Relaxed structures from a DFT study of Zr on La's site in La2O3 (P-3m1)

They can include metastable forms and reference structures, such as a clean host or a free molecule. Learned potentials proposed many of the starting structures, and made any amorphous part.

A periodic cell (La47O72Zr, charge +1), relaxed in HSE06:
120
Lattice="0 13.5758 0 11.757 -6.7879 0 0 -6.7879 -12.2783" pbc="T T T"
O 1.961 5.753 -11.482
O 9.81 -7.933 -11.379
O 11.752 -4.523 -11.392
O 1.961 -1.118 -11.414
O 5.869 -1.146 -11.379
O 3.926 2.265 -11.392
O 5.852 -7.889 -11.313
O 0.282 -4.612 -11.328
O 3.639 -4.612 -11.328
O 7.791 -4.55 -11.344
O 9.826 -1.102 -11.313
O 7.887 2.238 -11.344
Zr 1.961 -5.866 -10.894
La 7.843 -9.055 -10.718
La 9.787 -5.67 -10.729
La 5.771 -5.615 -10.721
La 0.037 -2.285 -10.724
La 3.885 -2.284 -10.724
La 7.836 -2.267 -10.718
La 1.961 1.132 -10.741
La 5.891 1.118 -10.729
La 9.907 1.173 -10.721
La 0.031 4.522 -10.748
La 3.891 4.522 -10.748
O 3.489 -6.626 -9.463
O 0.433 6.95 -9.464
O 9.911 -10.216 -9.277
O 5.767 -3.428 -9.277
O 1.961 3.472 -9.312
O 7.864 -6.829 -9.151
O 9.777 -3.392 -9.204
O 0.003 0.001 -9.211
O 3.919 0.001 -9.212
O 7.815 -0.041 -9.151
O 5.901 3.396 -9.205
O 1.961 -3.22 -9.063
La 9.831 -7.897 -7.689
La 7.806 -4.58 -7.709
La 3.853 -4.477 -7.723
La 11.739 -4.49 -7.709
La 9.687 -1.195 -7.679
La 1.961 -1.108 -7.688
La 5.847 -1.11 -7.689
La 7.873 2.208 -7.709
La 3.94 2.298 -7.708
La 5.991 5.593 -7.679
La 1.961 5.738 -7.748
La 0.069 9.098 -7.723
O 5.808 -5.704 -7.123
O 11.736 -2.195 -7.104
O 9.871 1.084 -7.123
O 1.961 1.202 -7.064
O 3.942 4.593 -7.104
O 9.798 -5.639 -7.04
O 7.779 -2.313 -7.04
O -0.001 -2.247 -6.997
O 3.923 -2.247 -6.997
O 5.88 1.149 -7.04
O 7.9 4.475 -7.04
O 1.961 7.946 -6.957
O 7.8 -4.566 -5.279
O 11.745 -4.48 -5.274
O 9.74 -1.154 -5.264
O 7.878 2.222 -5.279
O 3.933 2.308 -5.274
O 5.939 5.634 -5.265
O 9.805 -7.896 -5.237
O 3.926 -4.518 -5.234
O 1.961 -1.098 -5.223
O 5.874 -1.108 -5.237
O 11.753 2.27 -5.234
O 1.961 5.645 -5.217
La 5.853 -5.672 -4.614
La 9.792 -5.637 -4.589
La 0 -2.258 -4.593
La 3.921 -2.258 -4.593
La 7.789 -2.304 -4.572
La 11.734 -2.23 -4.622
La 9.826 1.116 -4.614
La 1.961 1.173 -4.633
La 5.887 1.151 -4.589
La 7.89 4.484 -4.572
La 3.945 4.558 -4.622
La 1.961 7.928 -4.575
O 5.897 -3.394 -3.076
O 9.745 -3.408 -3.072
O 11.707 -0.03 -3.084
O 5.933 3.379 -3.072
O 9.782 3.395 -3.076
O 3.971 6.757 -3.085
O 1.961 10.198 -3.07
O 7.777 0.008 -3.001
O 0.018 0.052 -3.04
O 3.903 0.052 -3.039
O 1.961 3.311 -3.011
O 7.901 6.796 -3.002
La 1.961 -1.155 -1.639
La 0.064 2.241 -1.551
La 3.857 2.241 -1.551
La 11.739 2.258 -1.553
La 1.961 5.639 -1.551
La 3.939 9.046 -1.553
La 7.864 -4.537 -1.525
La 5.88 -1.105 -1.523
La 9.788 -1.145 -1.537
La 7.814 2.251 -1.525
La 5.891 5.643 -1.537
La 9.799 5.683 -1.523
O 3.92 -2.267 -0.893
O 7.812 -2.264 -0.853
O 11.756 -2.294 -0.883
O 9.785 1.126 -0.878
O 3.923 4.494 -0.883
O 7.866 4.524 -0.853
O 1.961 7.912 -0.927
O 5.894 7.914 -0.878
O 0.001 11.309 -0.893
O 9.866 -5.621 -0.821
O 1.96 1.045 -0.79
O 5.812 1.167 -0.82

A periodic cell (La47O72Zr, charge -1), relaxed in HSE06:
120
Lattice="0 13.5758 0 11.757 -6.7879 0 0 -6.7879 -12.2783" pbc="T T T"
O 9.85 -7.969 -11.381
O 11.743 -4.558 -11.405
O 3.722 -4.401 -11.389
O 1.932 -1.097 -11.421
O 5.894 -1.095 -11.394
O 9.768 -1.145 -11.407
O 7.897 2.233 -11.36
O 3.922 2.311 -11.365
O 1.766 5.768 -11.407
O 5.938 -7.934 -11.256
O 0.311 -4.714 -11.281
O 7.824 -4.55 -11.34
Zr 2.272 -5.833 -11.111
La 5.733 -5.63 -10.799
La 3.843 4.655 -10.818
La 7.887 -9.082 -10.72
La 9.79 -5.703 -10.727
La 0.085 -2.371 -10.723
La 7.813 -2.275 -10.731
La 11.696 -2.296 -10.728
La 3.908 -2.174 -10.728
La 9.923 1.097 -10.708
La 1.969 1.159 -10.74
La 5.893 1.167 -10.729
O 3.484 -6.538 -9.532
O 5.779 -3.357 -9.276
O 1.887 3.468 -9.268
O 9.93 -10.254 -9.246
O 9.791 -3.42 -9.211
O 3.909 0.042 -9.244
O 7.836 -0.014 -9.152
O 7.944 -6.862 -9.135
O 11.754 -6.777 -9.148
O 1.978 -3.12 -9.077
O 11.547 -0.167 -9.075
O 5.971 3.357 -9.144
La 3.829 -4.455 -7.77
La 1.86 5.701 -7.759
La 9.839 -7.902 -7.681
La 7.815 -4.561 -7.731
La 11.74 -4.522 -7.686
La 1.947 -1.109 -7.672
La 5.876 -1.123 -7.683
La 9.775 -1.142 -7.674
La 7.839 2.214 -7.691
La 3.936 2.316 -7.728
La 11.743 2.269 -7.701
La 5.996 5.594 -7.717
O 5.802 -5.69 -7.191
O 3.918 4.616 -7.165
O 9.788 -5.649 -7.017
O 0.002 -2.27 -6.971
O 7.784 -2.314 -7.039
O 11.744 -2.285 -6.989
O 3.928 -2.231 -7
O 5.86 1.138 -7.028
O 9.799 1.131 -6.989
O 1.976 1.205 -7.035
O 7.895 4.487 -7.028
O 1.923 7.942 -7.032
O 7.795 -4.565 -5.301
O 3.907 -4.519 -5.311
O 3.932 2.325 -5.285
O 1.95 5.668 -5.281
O 5.92 5.65 -5.313
O 9.803 -7.913 -5.223
O 11.742 -4.531 -5.226
O 9.766 -1.155 -5.214
O 1.964 -1.094 -5.201
O 5.882 -1.116 -5.241
O 7.835 2.249 -5.244
O 11.744 2.257 -5.219
La 5.838 -5.652 -4.652
La 9.772 -5.657 -4.588
La 0.013 -2.262 -4.566
La 3.928 -2.274 -4.59
La 7.796 -2.295 -4.578
La 5.876 1.143 -4.583
La 9.787 1.112 -4.579
La 1.971 1.18 -4.61
La 0.005 4.533 -4.594
La 7.853 4.504 -4.581
La 3.921 4.571 -4.64
La 1.959 7.934 -4.612
O 11.738 -6.763 -3.052
O 5.861 -3.449 -3.144
O 9.721 -3.426 -3.053
O 3.964 0.047 -3.063
O 7.818 0.019 -3.051
O 1.966 3.416 -3.116
O 5.901 3.433 -3.107
O 9.782 3.388 -3.062
O 0.003 6.741 -3.057
O 3.959 6.787 -3.14
O 1.985 10.155 -3.116
O 7.855 6.795 -3.044
La 11.753 -4.555 -1.576
La 2.007 -1.093 -1.571
La 3.924 2.239 -1.565
La 1.944 5.638 -1.562
La 5.892 5.658 -1.562
La 9.81 5.659 -1.551
La 0.009 9.038 -1.556
La 3.933 9.028 -1.565
La 7.852 -4.53 -1.529
La 9.784 -1.163 -1.536
La 5.803 -1.043 -1.465
La 7.882 2.271 -1.546
O 1.906 1.18 -0.972
O 3.91 -2.347 -0.929
O 7.798 -2.255 -0.875
O 9.808 1.097 -0.89
O 5.948 1.232 -0.887
O 0.003 4.46 -0.885
O 7.839 4.524 -0.885
O 3.925 4.556 -0.92
O 1.973 7.913 -0.913
O 5.889 7.929 -0.88
O 0.008 11.292 -0.936
O 9.839 -5.648 -0.849

A periodic cell (La47O72Zr, charge +1), relaxed in DD-r2SCAN (22.5% exact exchange):
120
Lattice="0 13.59 0 11.7693 -6.795 0 0 -6.795 -12.2225" pbc="T T T"
O 1.961 -1.119 -11.357
O 1.961 5.776 -11.415
O 5.854 -7.895 -11.259
O 9.821 -7.938 -11.323
O 0.279 -4.618 -11.27
O 3.643 -4.618 -11.27
O 7.799 -4.548 -11.291
O 11.764 -4.522 -11.333
O 5.871 -1.143 -11.323
O 9.838 -1.1 -11.259
O 7.893 2.247 -11.291
O 3.928 2.273 -11.333
Zr 1.961 -5.854 -10.841
La 7.851 -9.058 -10.664
La 9.795 -5.67 -10.674
La 5.785 -5.622 -10.662
La 0.036 -2.285 -10.67
La 3.887 -2.285 -10.67
La 7.841 -2.263 -10.664
La 1.961 1.134 -10.685
La 5.897 1.125 -10.674
La 9.907 1.173 -10.662
La 0.029 4.532 -10.689
La 3.893 4.532 -10.689
O 3.502 -6.627 -9.402
O 0.421 6.963 -9.402
O 1.961 3.471 -9.26
O 9.904 -10.215 -9.228
O 5.788 -3.42 -9.228
O 9.79 -3.392 -9.167
O 0.005 -0.002 -9.171
O 3.917 -0.002 -9.171
O 5.902 3.403 -9.167
O 7.86 -6.823 -9.128
O 7.833 -0.028 -9.128
O 1.961 -3.249 -9.034
La 9.841 -7.908 -7.663
La 7.813 -4.574 -7.683
La 3.853 -4.489 -7.692
La 11.752 -4.495 -7.683
La 9.707 -1.188 -7.654
La 1.961 -1.11 -7.657
La 5.851 -1.113 -7.663
La 7.879 2.221 -7.683
La 3.94 2.3 -7.683
La 5.985 5.607 -7.654
La 1.961 5.745 -7.707
La 0.07 9.101 -7.692
O 5.816 -5.704 -7.094
O 11.748 -2.199 -7.074
O 9.876 1.091 -7.094
O 3.944 4.596 -7.074
O 11.768 -9.045 -6.973
O 9.805 -5.644 -7.02
O 7.794 -2.303 -7.017
O 3.924 -2.25 -6.973
O 1.961 1.197 -7.037
O 5.887 1.151 -7.02
O 7.898 4.492 -7.017
O 1.961 7.955 -6.916
O 7.81 -4.56 -5.253
O 7.882 2.235 -5.253
O 9.813 -7.904 -5.214
O 3.93 -4.522 -5.201
O 11.757 -4.488 -5.25
O 9.755 -1.15 -5.238
O 1.961 -1.1 -5.196
O 5.879 -1.109 -5.214
O 3.935 2.307 -5.25
O 11.762 2.273 -5.201
O 5.937 5.645 -5.238
O 1.961 5.652 -5.186
La 11.767 -9.055 -4.566
La 5.863 -5.675 -4.587
La 9.8 -5.641 -4.569
La 3.925 -2.26 -4.566
La 11.747 -2.236 -4.593
La 9.829 1.12 -4.587
La 1.961 1.173 -4.608
La 5.892 1.154 -4.569
La 3.945 4.559 -4.593
La 7.801 -2.295 -4.55
La 7.891 4.5 -4.55
La 1.961 7.938 -4.54
O 5.9 -3.389 -3.056
O 9.767 -3.408 -3.057
O 11.723 -0.028 -3.061
O 5.925 3.386 -3.057
O 9.792 3.406 -3.056
O 3.969 6.767 -3.061
O 1.961 10.209 -3.053
O 7.794 0.012 -3.002
O 0.015 0.051 -3.028
O 3.908 0.051 -3.028
O 1.961 3.323 -3.007
O 7.898 6.807 -3.002
La 1.961 -1.15 -1.631
La 1.961 5.649 -1.552
La 7.869 -4.535 -1.523
La 5.882 -1.105 -1.522
La 9.801 -1.141 -1.536
La 0.057 2.246 -1.549
La 3.866 2.246 -1.549
La 7.823 2.26 -1.523
La 11.752 2.264 -1.55
La 5.891 5.654 -1.536
La 9.81 5.69 -1.522
La 3.941 9.059 -1.55
O 3.919 -2.263 -0.889
O 7.821 -2.26 -0.856
O 11.767 -2.296 -0.88
O 9.793 1.132 -0.878
O 3.925 4.499 -0.88
O 7.871 4.535 -0.856
O 1.961 7.923 -0.924
O 5.899 7.927 -0.878
O 0.003 11.327 -0.889
O 9.871 -5.625 -0.821
O 1.961 1.055 -0.786
O 5.821 1.17 -0.821

A periodic cell (La47O72Zr, charge -1), relaxed in DD-r2SCAN (22.5% exact exchange):
120
Lattice="0 13.59 0 11.7693 -6.795 0 0 -6.795 -12.2225" pbc="T T T"
O 1.938 -1.099 -11.363
O 9.782 -1.139 -11.354
O 9.861 -7.97 -11.326
O 11.754 -4.557 -11.347
O 7.832 -4.546 -11.289
O 3.729 -4.407 -11.317
O 5.898 -1.094 -11.334
O 7.904 2.241 -11.305
O 3.923 2.311 -11.307
O 1.77 5.776 -11.335
O 5.945 -7.942 -11.201
O 0.307 -4.712 -11.226
Zr 2.279 -5.84 -11.046
La 3.854 4.654 -10.754
La 7.896 -9.085 -10.664
La 9.797 -5.702 -10.674
La 5.75 -5.638 -10.738
La 0.083 -2.365 -10.67
La 7.824 -2.269 -10.675
La 11.709 -2.293 -10.674
La 3.912 -2.178 -10.671
La 9.93 1.104 -10.657
La 1.966 1.16 -10.682
La 5.901 1.172 -10.673
O 3.499 -6.55 -9.464
O 9.924 -10.249 -9.199
O 5.802 -3.36 -9.224
O 9.798 -3.411 -9.171
O 3.912 0.039 -9.191
O 1.894 3.461 -9.218
O 7.934 -6.849 -9.11
O 0.003 0.007 -9.117
O 7.853 -0.007 -9.12
O 5.958 3.371 -9.116
O 1.975 -3.143 -9.031
O 11.574 -0.147 -9.031
La 9.849 -7.91 -7.654
La 7.819 -4.555 -7.704
La 3.834 -4.462 -7.735
La 11.755 -4.522 -7.656
La 5.88 -1.12 -7.654
La 7.853 2.226 -7.663
La 3.935 2.319 -7.7
La 11.767 2.271 -7.678
La 5.99 5.609 -7.693
La 1.865 5.712 -7.725
La 1.95 -1.109 -7.639
La 9.786 -1.137 -7.641
O 5.809 -5.691 -7.154
O 3.92 4.621 -7.132
O 9.797 -5.652 -6.996
O 7.795 -2.305 -7.009
O 11.755 -2.285 -6.961
O 3.933 -2.232 -6.971
O 5.87 1.146 -7.005
O 9.81 1.14 -6.962
O 1.974 1.203 -7.004
O 7.895 4.502 -7.008
O 1.93 7.951 -6.99
O 11.768 -9.063 -6.946
O 7.803 -4.561 -5.272
O 3.914 -4.521 -5.27
O 3.935 2.326 -5.258
O 5.921 5.66 -5.285
O 9.81 -7.916 -5.199
O 11.754 -4.533 -5.199
O 1.967 -1.096 -5.174
O 5.886 -1.112 -5.215
O 9.779 -1.147 -5.187
O 7.845 2.26 -5.217
O 11.76 2.264 -5.191
O 1.95 5.674 -5.246
La 5.85 -5.658 -4.625
La 9.782 -5.656 -4.566
La 3.933 -2.27 -4.56
La 7.807 -2.286 -4.55
La 5.883 1.149 -4.559
La 9.801 1.122 -4.553
La 1.972 1.179 -4.579
La 0.001 4.538 -4.564
La 7.859 4.518 -4.558
La 3.924 4.573 -4.613
La 1.96 7.943 -4.578
La 0.011 -2.261 -4.539
O 5.876 -3.436 -3.113
O 3.962 0.045 -3.052
O 1.972 3.416 -3.094
O 5.902 3.436 -3.09
O 9.798 3.4 -3.05
O 3.959 6.79 -3.111
O 1.983 10.173 -3.09
O 11.755 -6.77 -3.041
O 9.74 -3.419 -3.046
O 7.825 0.016 -3.041
O 0.002 6.759 -3.042
O 7.854 6.81 -3.04
La 2.01 -1.095 -1.562
La 0 2.24 -1.567
La 3.928 2.242 -1.554
La 1.951 5.647 -1.561
La 5.895 5.668 -1.559
La 9.821 5.67 -1.551
La 3.935 9.04 -1.559
La 0.01 9.053 -1.555
La 7.856 -4.527 -1.528
La 9.797 -1.157 -1.536
La 5.813 -1.05 -1.464
La 7.886 2.279 -1.544
O 1.909 1.182 -0.963
O 9.847 -5.648 -0.855
O 3.915 -2.348 -0.924
O 7.811 -2.253 -0.874
O 9.816 1.106 -0.892
O 5.956 1.23 -0.888
O 0.004 4.472 -0.886
O 7.848 4.536 -0.889
O 3.931 4.557 -0.912
O 1.972 7.922 -0.91
O 5.896 7.941 -0.878
O 0.008 11.311 -0.931

A periodic cell (La47O72Zr, charge +1), relaxed in r2SCAN:
120
Lattice="0 13.632 0 11.8057 -6.816 0 0 -6.816 -12.2535" pbc="T T T"
O 9.85 -7.961 -11.353
O 11.801 -4.537 -11.363
O 1.967 -1.124 -11.385
O 5.891 -1.145 -11.353
O 3.939 2.279 -11.363
O 1.967 5.789 -11.445
O 5.873 -7.919 -11.287
O 0.278 -4.629 -11.297
O 3.657 -4.63 -11.297
O 7.824 -4.562 -11.319
O 9.868 -1.103 -11.287
O 7.917 2.254 -11.32
Zr 1.967 -5.874 -10.867
La 7.875 -9.087 -10.69
La 9.826 -5.687 -10.7
La 5.802 -5.638 -10.688
La 0.033 -2.291 -10.697
La 3.902 -2.291 -10.697
La 7.866 -2.271 -10.69
La 1.967 1.137 -10.71
La 5.915 1.129 -10.7
La 9.938 1.178 -10.688
La 0.029 4.545 -10.714
La 3.906 4.545 -10.714
O 3.515 -6.651 -9.422
O 0.42 6.981 -9.422
O 9.935 -10.245 -9.255
O 5.806 -3.43 -9.255
O 1.967 3.481 -9.285
O 9.822 -3.404 -9.192
O 0.005 -0.002 -9.196
O 3.93 -0.002 -9.196
O 5.919 3.412 -9.191
O 7.886 -6.844 -9.148
O 7.854 -0.028 -9.148
O 1.967 -3.261 -9.049
La 9.87 -7.932 -7.685
La 7.838 -4.589 -7.704
La 3.864 -4.502 -7.714
La 11.788 -4.509 -7.703
La 9.738 -1.19 -7.676
La 1.967 -1.114 -7.678
La 5.871 -1.116 -7.685
La 7.903 2.227 -7.704
La 3.953 2.307 -7.703
La 6.003 5.626 -7.677
La 1.967 5.762 -7.728
La 0.071 9.13 -7.714
O 5.834 -5.721 -7.111
O 11.784 -2.207 -7.09
O 9.907 1.095 -7.111
O 1.967 1.2 -7.055
O 3.956 4.609 -7.09
O 11.803 -9.072 -6.99
O 9.837 -5.661 -7.036
O 3.938 -2.256 -6.99
O 7.818 -2.311 -7.035
O 5.904 1.155 -7.036
O 7.922 4.505 -7.035
O 1.967 7.979 -6.934
O 7.834 -4.575 -5.266
O 11.794 -4.501 -5.262
O 9.784 -1.153 -5.252
O 7.907 2.241 -5.266
O 3.947 2.315 -5.262
O 5.957 5.663 -5.252
O 9.842 -7.928 -5.227
O 3.941 -4.535 -5.214
O 1.967 -1.104 -5.208
O 5.898 -1.112 -5.227
O 11.799 2.281 -5.214
O 1.967 5.669 -5.197
La 11.802 -9.083 -4.577
La 5.88 -5.691 -4.597
La 9.831 -5.658 -4.578
La 3.939 -2.267 -4.577
La 7.825 -2.303 -4.56
La 11.782 -2.242 -4.603
La 9.861 1.125 -4.597
La 1.967 1.176 -4.618
La 5.91 1.158 -4.578
La 7.915 4.513 -4.56
La 3.959 4.574 -4.603
La 1.967 7.962 -4.55
O 5.919 -3.4 -3.066
O 9.796 -3.419 -3.067
O 11.758 -0.028 -3.071
O 5.945 3.397 -3.067
O 9.822 3.416 -3.066
O 3.983 6.788 -3.071
O 1.967 10.24 -3.059
O 7.817 0.013 -3.006
O 0.014 0.052 -3.035
O 3.921 0.052 -3.035
O 1.967 3.332 -3.011
O 7.924 6.829 -3.006
La 1.967 -1.155 -1.638
La 0.057 2.254 -1.555
La 3.877 2.254 -1.555
La 11.788 2.272 -1.556
La 1.967 5.665 -1.558
La 3.952 9.088 -1.556
La 7.893 -4.55 -1.53
La 5.9 -1.108 -1.528
La 9.829 -1.144 -1.543
La 7.848 2.266 -1.53
La 5.911 5.672 -1.543
La 9.84 5.708 -1.528
O 3.933 -2.27 -0.891
O 7.844 -2.268 -0.858
O 11.803 -2.302 -0.884
O 9.824 1.137 -0.881
O 3.938 4.514 -0.884
O 7.896 4.548 -0.858
O 1.967 7.946 -0.926
O 5.917 7.953 -0.881
O 0.002 11.362 -0.891
O 9.902 -5.642 -0.823
O 1.967 1.058 -0.79
O 5.839 1.174 -0.823

A periodic cell (La47O72Zr, charge -1), relaxed in r2SCAN:
120
Lattice="0 13.632 0 11.8057 -6.816 0 0 -6.816 -12.2535" pbc="T T T"
O 9.89 -7.991 -11.355
O 11.792 -4.574 -11.376
O 3.735 -4.427 -11.353
O 1.943 -1.106 -11.389
O 5.919 -1.097 -11.365
O 9.815 -1.14 -11.379
O 1.779 5.802 -11.371
O 7.854 -4.562 -11.314
O 7.925 2.247 -11.334
O 3.936 2.321 -11.333
O 5.958 -7.963 -11.234
O 0.313 -4.73 -11.236
Zr 2.26 -5.843 -11.059
La 5.772 -5.651 -10.758
La 3.865 4.663 -10.774
La 7.916 -9.111 -10.693
La 9.828 -5.718 -10.699
La 0.078 -2.368 -10.695
La 7.85 -2.276 -10.701
La 11.751 -2.3 -10.703
La 3.928 -2.189 -10.7
La 9.954 1.11 -10.682
La 1.974 1.161 -10.707
La 5.917 1.174 -10.699
O 3.5 -6.564 -9.483
O 5.818 -3.37 -9.252
O 9.95 -10.28 -9.223
O 9.833 -3.421 -9.195
O 3.925 0.035 -9.22
O 1.901 3.476 -9.245
O 7.957 -6.87 -9.132
O 1.984 -3.165 -9.054
O 11.622 -0.144 -9.053
O 0.002 0.002 -9.142
O 7.88 -0.006 -9.146
O 5.976 3.384 -9.139
La 3.844 -4.477 -7.755
La 9.878 -7.936 -7.676
La 7.844 -4.57 -7.725
La 11.792 -4.537 -7.679
La 1.957 -1.115 -7.663
La 5.899 -1.124 -7.677
La 9.819 -1.142 -7.665
La 7.878 2.234 -7.686
La 3.949 2.328 -7.722
La 11.804 2.275 -7.703
La 6.009 5.628 -7.714
La 1.872 5.732 -7.745
O 5.828 -5.707 -7.171
O 3.932 4.636 -7.149
O 11.804 -9.094 -6.967
O 9.828 -5.669 -7.015
O 7.821 -2.312 -7.029
O 11.792 -2.293 -6.979
O 3.946 -2.239 -6.99
O 5.888 1.149 -7.026
O 9.84 1.142 -6.983
O 1.982 1.205 -7.027
O 7.92 4.516 -7.024
O 1.935 7.976 -7.003
O 7.829 -4.575 -5.285
O 3.925 -4.533 -5.282
O 3.948 2.336 -5.273
O 1.956 5.691 -5.255
O 5.941 5.678 -5.297
O 9.842 -7.94 -5.212
O 11.792 -4.549 -5.215
O 9.81 -1.152 -5.2
O 1.971 -1.101 -5.191
O 5.907 -1.116 -5.23
O 7.869 2.267 -5.233
O 11.795 2.269 -5.203
La 5.867 -5.673 -4.633
La 9.813 -5.673 -4.576
La 0.011 -2.271 -4.552
La 3.946 -2.275 -4.571
La 7.831 -2.293 -4.561
La 9.83 1.125 -4.564
La 1.981 1.181 -4.592
La 5.9 1.153 -4.571
La 0.001 4.55 -4.574
La 7.884 4.53 -4.568
La 3.938 4.59 -4.623
La 1.967 7.967 -4.586
O 5.892 -3.443 -3.122
O 9.775 -3.433 -3.053
O 3.972 0.047 -3.062
O 1.977 3.421 -3.097
O 5.921 3.445 -3.098
O 9.825 3.409 -3.059
O 3.974 6.813 -3.122
O 1.99 10.208 -3.097
O 11.796 -6.79 -3.043
O 7.847 0.018 -3.049
O 0 6.778 -3.045
O 7.881 6.832 -3.043
La 2.009 -1.101 -1.572
La 0.003 2.245 -1.572
La 3.939 2.255 -1.566
La 1.956 5.665 -1.566
La 5.915 5.688 -1.565
La 9.85 5.687 -1.556
La 0.008 9.079 -1.56
La 3.946 9.075 -1.563
La 7.883 -4.543 -1.534
La 9.829 -1.161 -1.541
La 5.835 -1.055 -1.474
La 7.905 2.284 -1.548
O 1.919 1.183 -0.955
O 9.879 -5.668 -0.854
O 3.926 -2.348 -0.919
O 7.836 -2.26 -0.879
O 9.845 1.108 -0.894
O 5.968 1.232 -0.885
O 0.006 4.485 -0.885
O 3.943 4.574 -0.917
O 7.873 4.55 -0.89
O 1.979 7.946 -0.912
O 5.913 7.968 -0.881
O 0.006 11.345 -0.935
